Relaxed surfaces of Ni3Co2P3 (I4/mmm)

Miller indices refer to the conventional cell with roughly a = 3.7 Å, c = 29.6 Å. A slab's termination, or an adsorbate's site, needn't be the most stable one. Unless it was free, the lattice is the bulk crystal's, which may come from another functional.

A (001) slab (4 Co, 6 Ni and 6 P atoms), relaxed in RPBE:
16
Lattice="3.6921 0 0 0 3.6921 0 0 0 27.086" pbc="T T F"
P 0 0 6.987
Co 1.846 0 8.182
Co 0 1.846 8.182
P 1.846 1.846 9.448
Ni 1.846 0 10.851
Ni 0 1.846 10.851
P 0 0 12.202
Ni 1.846 0 13.543
Ni 0 1.846 13.543
P 1.846 1.846 14.884
Ni 1.846 0 16.235
Ni 0 1.846 16.235
P 0 0 17.638
Co 1.846 0 18.904
Co 0 1.846 18.904
P 1.846 1.846 20.099

A (001) slab with H added as an adsorbate (16 Co, 1 H, 24 Ni and 24 P atoms), relaxed in RPBE with the first 36 atoms held:
65
Lattice="7.3842 0 0 0 7.3842 0 0 0 27.086" pbc="T T F"
P 0 0 5.737
P 3.692 0 5.737
P 0 3.692 5.737
P 3.692 3.692 5.737
Co 1.846 0 6.932
Co 5.538 0 6.932
Co 0 1.846 6.932
Co 3.692 1.846 6.932
Co 1.846 3.692 6.932
Co 5.538 3.692 6.932
Co 0 5.538 6.932
Co 3.692 5.538 6.932
P 1.846 1.846 8.198
P 5.538 1.846 8.198
P 1.846 5.538 8.198
P 5.538 5.538 8.198
Ni 1.846 0 9.601
Ni 5.538 0 9.601
Ni 0 1.846 9.601
Ni 3.692 1.846 9.601
Ni 1.846 3.692 9.601
Ni 5.538 3.692 9.601
Ni 0 5.538 9.601
Ni 3.692 5.538 9.601
P 0 0 10.952
P 3.692 0 10.952
P 0 3.692 10.952
P 3.692 3.692 10.952
Ni 1.846 0 12.293
Ni 5.538 0 12.293
Ni 0 1.846 12.293
Ni 3.692 1.846 12.293
Ni 1.846 3.692 12.293
Ni 5.538 3.692 12.293
Ni 0 5.538 12.293
Ni 3.692 5.538 12.293
P 1.846 1.846 13.632
P 5.538 1.846 13.632
P 1.846 5.538 13.632
P 5.538 5.538 13.631
Ni 3.694 1.846 14.986
Ni 7.382 1.846 14.986
Ni 1.846 3.694 14.986
Ni 5.538 3.693 14.982
Ni 3.693 5.538 14.982
Ni 7.383 5.538 14.982
Ni 1.846 7.382 14.986
Ni 5.538 7.383 14.982
P 0.003 0.003 16.389
P 3.689 0.003 16.389
P 0.003 3.689 16.389
P 3.689 3.689 16.389
Co 5.538 0.001 17.644
Co 5.538 3.691 17.644
Co 0.001 5.538 17.644
Co 3.691 5.538 17.644
Co 3.694 1.846 17.666
Co 7.382 1.846 17.666
Co 1.846 3.694 17.666
Co 1.846 7.382 17.666
P 5.538 5.538 18.837
P 1.846 1.846 18.855
P 5.538 1.846 18.861
P 1.846 5.538 18.861
H 1.846 1.846 20.285

A (001) slab with S added as an adsorbate (16 Co, 24 Ni, 24 P and 1 S atoms), relaxed in RPBE with the first 36 atoms held:
65
Lattice="7.3842 0 0 0 7.3842 0 0 0 27.086" pbc="T T F"
P 0 0 5.737
P 3.692 0 5.737
P 0 3.692 5.737
P 3.692 3.692 5.737
Co 1.846 0 6.932
Co 5.538 0 6.932
Co 0 1.846 6.932
Co 3.692 1.846 6.932
Co 1.846 3.692 6.932
Co 5.538 3.692 6.932
Co 0 5.538 6.932
Co 3.692 5.538 6.932
P 1.846 1.846 8.198
P 5.538 1.846 8.198
P 1.846 5.538 8.198
P 5.538 5.538 8.198
Ni 1.846 0 9.601
Ni 5.538 0 9.601
Ni 0 1.846 9.601
Ni 3.692 1.846 9.601
Ni 1.846 3.692 9.601
Ni 5.538 3.692 9.601
Ni 0 5.538 9.601
Ni 3.692 5.538 9.601
P 0 0 10.952
P 3.692 0 10.952
P 0 3.692 10.952
P 3.692 3.692 10.952
Ni 1.846 0 12.293
Ni 5.538 0 12.293
Ni 0 1.846 12.293
Ni 3.692 1.846 12.293
Ni 1.846 3.692 12.293
Ni 5.538 3.692 12.293
Ni 0 5.538 12.293
Ni 3.692 5.538 12.293
P 1.846 1.846 13.632
P 5.538 1.846 13.632
P 1.846 5.538 13.632
P 5.538 5.538 13.633
Ni 3.694 1.846 14.984
Ni 7.382 1.846 14.984
Ni 1.846 3.694 14.984
Ni 5.538 3.693 14.988
Ni 3.693 5.538 14.988
Ni 7.383 5.538 14.988
Ni 1.846 7.382 14.984
Ni 5.538 7.383 14.988
P 0.008 0.008 16.398
P 3.684 0.008 16.398
P 0.008 3.684 16.398
P 3.684 3.684 16.398
Co 5.538 3.694 17.642
Co 3.694 5.538 17.642
Co 7.382 5.538 17.642
Co 5.538 7.382 17.642
Co 1.846 0.007 17.664
Co 0.007 1.846 17.664
Co 3.685 1.846 17.664
Co 1.846 3.685 17.664
P 5.538 1.846 18.826
P 1.846 5.538 18.826
P 5.538 5.538 18.838
P 1.846 1.846 18.944
S 1.846 1.846 20.901
